Relaxed surfaces of BaCsBiUO7 (Imma)

Miller indices refer to the conventional cell with roughly a = 8.0 Å, b = 11.4 Å, c = 8.4 Å. A slab's termination, or an adsorbate's site, needn't be the most stable one. Unless it was free, the lattice is the bulk crystal's, which may come from another functional.

A (011) slab (4 Ba, 4 Bi, 4 Cs, 28 O and 4 U atoms), relaxed in r2SCAN with the first 18 atoms held:
44
Lattice="7.9657 0 0 3.9828 7.1012 0 0 0 29.7283" pbc="T T F"
O 6.375 5.238 12.607
O 9.556 5.238 12.607
Bi 1.991 3.168 12.905
Bi 5.974 3.168 12.905
Ba 3.983 6.719 12.905
U 7.966 6.719 12.905
O 2.392 1.099 13.204
O 5.574 1.099 13.204
O 7.966 2.684 13.563
O 7.966 6.321 14.759
O 2.392 3.499 14.97
O 5.574 3.499 14.97
O 3.983 5.876 15.364
Cs 1.991 0.674 16.295
Cs 5.974 0.674 16.295
U 3.983 4.224 16.295
Ba 7.966 4.224 16.295
O 3.983 2.573 17.226
O 1.714 1.373 8.593
O 6.252 1.373 8.593
O 7.966 3.629 8.552
Cs 6.001 5.57 9.344
Cs 9.93 5.57 9.344
U 7.966 1.973 9.488
Ba 3.983 2.159 9.765
O 7.966 0.268 10.45
O 6.376 2.851 10.892
O 9.555 2.851 10.892
O 7.966 7.056 11.014
O 3.983 3.627 12.247
O 5.642 5.004 17.531
O 10.289 5.004 17.531
O 7.966 2.186 18.047
O 7.966 5.893 19.25
Bi 5.933 5.344 19.548
Bi 9.999 5.344 19.548
O 1.664 0.349 19.589
O 6.301 0.349 19.589
U 7.966 1.844 19.911
Ba 3.983 1.929 19.901
O 6.324 3.341 20.107
O 9.607 3.341 20.107
O 3.983 4.812 20.156
O 7.966 1.508 21.678

A (001) slab (6 Ba, 6 Bi, 6 Cs, 42 O and 6 U atoms), relaxed in r2SCAN:
66
Lattice="7.9657 0 0 0 11.4391 0 0 0 29.0064" pbc="T T F"
Cs 1.958 8.579 8.126
Bi 5.587 2.86 8.609
O 7.857 6.787 8.599
O 7.857 10.372 8.599
O 1.571 0.831 9.548
O 1.571 4.889 9.548
O 6.351 1.218 9.623
O 6.351 4.502 9.623
O 4.033 2.86 9.883
U 0.02 5.881 10.237
U 0.02 11.278 10.237
Ba 3.977 5.838 10.378
Ba 3.977 11.32 10.378
O 6.379 7.092 11.032
O 1.686 7.189 10.951
O 1.686 9.969 10.951
O 6.379 10.066 11.032
O 4.027 8.579 11.691
O 0.056 0.697 11.956
Cs 2.036 2.86 11.989
O 0.056 5.022 11.956
Cs 6.032 2.86 12.384
Bi 2.012 8.579 12.475
Bi 6.001 8.579 12.483
O 3.999 0.726 12.742
O 3.999 4.993 12.742
O 0.015 8.579 13.29
O 2.4 7.088 13.92
O 5.592 7.089 13.936
O 2.4 10.07 13.92
O 5.592 10.069 13.936
Ba 0.031 0 14.503
U 3.995 0 14.503
Ba 0.031 5.72 14.503
U 3.995 5.72 14.503
O 2.4 1.369 15.087
O 5.592 1.37 15.07
O 5.592 4.35 15.07
O 2.4 4.351 15.087
O 0.015 2.86 15.717
O 3.999 6.446 16.264
O 3.999 10.713 16.264
Bi 2.012 2.86 16.531
Bi 6.001 2.86 16.524
Cs 6.032 8.579 16.623
Cs 2.036 8.579 17.017
O 0.056 6.417 17.051
O 0.056 10.742 17.051
O 4.027 2.86 17.315
O 6.379 1.373 17.974
O 6.379 4.347 17.974
O 1.686 1.47 18.055
O 1.686 4.25 18.055
Ba 3.977 0.119 18.629
Ba 3.977 5.601 18.629
U 0.02 0.161 18.77
U 0.02 5.558 18.77
O 4.033 8.579 19.123
O 6.351 6.937 19.384
O 6.351 10.221 19.384
O 1.571 6.55 19.458
O 1.571 10.608 19.458
O 7.857 1.067 20.407
O 7.857 4.652 20.407
Bi 5.587 8.579 20.397
Cs 1.958 2.86 20.88

A (110) slab (8 Ba, 8 Bi, 8 Cs, 56 O and 8 U atoms), relaxed in r2SCAN with the first 38 atoms held:
88
Lattice="8.1419 0 0 -0.5608 14.4114 0 0 0 29.4538" pbc="T T F"
O 5.726 0.56 12.648
O 7.793 5.451 12.57
O 1.374 7.766 12.648
O 3.442 12.656 12.57
Ba 3.897 2.353 13.093
Cs 7.968 2.353 13.093
U 1.721 5.956 13.093
Bi 5.792 5.956 13.093
Cs 3.616 9.559 13.093
Ba 7.687 9.559 13.093
Bi 1.441 13.162 13.093
U 5.512 13.162 13.093
O 2.068 4.146 13.537
O 5.858 11.352 13.537
O 3.791 6.461 13.615
O 7.581 13.667 13.615
O 5.7 4.187 14.273
O 1.348 11.392 14.273
O 2.553 0.037 14.727
O 6.344 7.243 14.727
O 1.207 6.391 15.181
O 4.998 13.596 15.181
O 4.434 1.933 15.839
O 0.083 9.139 15.839
O 7.285 2.38 15.916
O 2.934 9.586 15.916
Cs 1.774 3.53 16.361
U 5.845 3.53 16.361
Ba 3.669 7.132 16.361
Bi 7.74 7.132 16.361
U 1.494 10.735 16.361
Cs 5.565 10.735 16.361
Bi 3.389 14.338 16.361
Ba 7.46 14.338 16.361
O 4.405 4.679 16.806
O 0.054 11.885 16.806
O 7.256 5.126 16.884
O 2.904 12.332 16.884
O 6.007 11.647 8.598
O 5.324 4.093 8.743
O 1.143 11.257 8.872
Cs 6.071 0.942 9.198
O 7.132 7.231 9.157
Cs 1.645 8.426 9.227
O 3.344 0.044 9.277
O 0.028 14.063 9.447
O 4.351 6.802 9.482
U 1.903 1.117 9.845
U 5.752 8.363 9.807
Bi 7.613 11.899 9.795
Ba 3.547 11.992 9.843
O 0.44 2.366 9.987
Bi 3.926 4.766 9.984
Ba 7.584 4.8 9.977
O 4.279 9.47 10.212
O 3.242 2.737 10.286
O 7.137 9.708 10.457
O 2.158 5.435 10.839
O 6.087 12.767 11.101
O 0.804 11.858 11.55
O 5.228 4.57 11.583
O 2.109 0.569 11.919
O 5.925 7.613 11.855
O 2.366 0.695 17.557
O 6.128 7.774 17.551
O 4.923 14.246 17.82
O 1.025 7.047 17.93
O 1.601 10.057 18.372
O 6.102 2.856 18.607
O 3.735 7.808 19.012
O 8.03 0.639 19.18
O 5.358 10.166 19.298
Bi 5.868 0.988 19.459
O 1.454 2.95 19.451
Ba -0.164 5.14 19.478
U 1.891 1.112 19.623
U 5.657 8.3 19.619
Bi 1.654 8.368 19.695
Ba 3.37 11.795 19.668
O 3.864 1.652 19.952
O 7.607 8.725 19.989
Cs 3.765 4.729 20.246
O 1.663 13.766 20.181
O 5.942 6.524 20.268
Cs 7.627 11.775 20.255
O 1.532 6.588 20.63
O 5.245 13.913 20.751
O 2.455 9.736 20.938

A (130) slab (6 Ba, 6 Bi, 6 Cs, 42 O and 6 U atoms), relaxed in r2SCAN with the first 26 atoms held:
66
Lattice="8.4176 0 0 -4.2088 13.2469 0 0 0 26.5401" pbc="T T F"
O -0.638 6.282 11.318
O 1.728 7.972 11.471
O 7.13 3.481 11.629
O -2.48 12.236 11.787
O 7.78 0.68 11.94
O 4.846 1.403 12.286
Cs 2.104 5.277 12.489
Bi 6.313 5.277 12.489
Ba 0 11.9 12.489
U 4.209 11.9 12.489
O -0.638 9.151 12.692
O 4.846 9.874 13.038
O 2.48 11.564 13.191
O 5.497 7.073 13.349
O 2.48 2.582 13.507
O 4.846 4.272 13.66
O -0.638 4.995 14.006
Ba 0 2.246 14.209
U 4.209 2.246 14.209
Bi -2.104 8.869 14.209
Cs 2.104 8.869 14.209
O -3.571 12.744 14.411
O 3.571 0.22 14.757
O 5.937 1.91 14.911
O -1.288 10.666 15.069
O 1.728 6.175 15.226
O 2.928 11.361 7.548
O 5.921 4.967 8.163
Cs -2.452 11.029 8.369
O 3.763 6.558 8.706
U 4.249 4.741 9.026
O 0.432 7.389 9.083
Ba -0.186 4.718 9.224
O 7.665 2.006 9.31
Bi 2.083 11.479 9.289
O 2.409 4.283 9.459
O 4.793 2.882 9.707
O -1.795 8.757 10.049
O 0.52 10.425 10.001
O 1.197 13.124 10.097
Cs 2.14 1.531 10.414
O 3.626 10.937 10.52
U -0.045 8.298 10.718
Bi 6.318 1.736 10.772
Ba 4.274 8.145 10.859
O 4.896 5.547 10.98
O -0.694 7.891 15.365
O 4.879 8.598 15.715
Ba 4.269 5.993 15.838
Bi -2.11 12.436 15.933
U -0.049 5.849 15.964
O 3.621 3.136 16.213
Cs 2.131 12.521 16.163
O 1.2 1.04 16.57
O 0.548 3.731 16.573
O 6.616 5.373 16.646
O 4.788 11.252 16.999
O 2.399 9.843 17.255
O -0.767 12.166 17.411
Bi 2.043 2.676 17.491
Ba -0.208 9.441 17.453
O 0.42 6.749 17.611
U 4.248 9.392 17.674
Cs 6.31 2.865 17.836
O 3.771 7.571 18.008
O -2.5 9.179 18.556

A (010) slab (8 Ba, 8 Bi, 8 Cs, 56 O and 8 U atoms), relaxed in r2SCAN:
88
Lattice="7.9657 0 0 0 16.8352 0 0 0 27.8191" pbc="T T F"
O 3.983 10.655 7.706
O 0 10.004 7.787
Cs 1.996 6.213 8.045
Cs 5.97 6.213 8.045
Bi 1.987 10.474 8.39
Bi 5.979 10.474 8.39
O 2.266 8.846 9.642
O 5.7 8.846 9.642
O 1.668 4.002 9.793
O 6.297 4.002 9.793
O 1.741 11.968 9.754
O 6.224 11.968 9.754
O 0 6.145 9.968
O 3.983 15.173 10.017
O 2.328 0.536 10.073
O 5.638 0.536 10.073
O 3.983 6.642 10.166
O 0 14.29 10.213
U 3.983 0.019 10.93
U 0 4.331 10.861
U 3.983 8.353 11.003
U 0 12.643 11.032
Ba 3.983 12.9 11.117
Ba 0 16.752 11.134
Ba 3.983 4.199 11.224
Ba 0 8.273 11.298
O 0 2.538 11.646
O 3.983 10.148 11.594
O 0 10.906 11.78
O 3.983 1.704 11.92
O 1.539 4.978 12.389
O 6.426 4.978 12.389
O 2.466 7.805 12.439
O 5.499 7.805 12.439
O 1.55 13.255 12.435
O 6.416 13.255 12.435
O 2.459 16.083 12.39
O 5.507 16.083 12.39
Cs 1.885 2.085 13.91
Cs 6.08 2.085 13.91
O 3.983 5.481 13.91
Bi 1.986 6.317 13.91
Bi 5.98 6.317 13.91
O 0 7.245 13.91
Cs 2.068 10.584 13.91
Cs 5.897 10.584 13.91
O 3.983 13.79 13.91
Bi 2.014 14.714 13.91
Bi 5.952 14.714 13.91
O 0 15.57 13.91
O 1.539 4.978 15.43
O 6.426 4.978 15.43
O 2.466 7.805 15.38
O 5.499 7.805 15.38
O 1.55 13.255 15.384
O 6.416 13.255 15.384
O 2.459 16.083 15.429
O 5.507 16.083 15.429
O 3.983 1.704 15.899
O 0 10.906 16.039
O 0 2.538 16.173
O 3.983 10.148 16.225
Ba 0 8.273 16.521
Ba 3.983 4.199 16.595
Ba 3.983 12.9 16.702
Ba 0 16.752 16.685
U 3.983 8.353 16.816
U 0 12.643 16.787
U 3.983 0.019 16.889
U 0 4.331 16.958
O 0 14.29 17.606
O 2.328 0.536 17.746
O 5.638 0.536 17.746
O 3.983 6.642 17.653
O 3.983 15.173 17.802
O 0 6.145 17.851
O 1.668 4.002 18.026
O 6.297 4.002 18.026
O 1.741 11.968 18.065
O 6.224 11.968 18.065
O 2.266 8.846 18.177
O 5.7 8.846 18.177
Bi 1.987 10.474 19.429
Bi 5.979 10.474 19.429
Cs 1.996 6.213 19.774
Cs 5.97 6.213 19.774
O 0 10.004 20.033
O 3.983 10.655 20.113
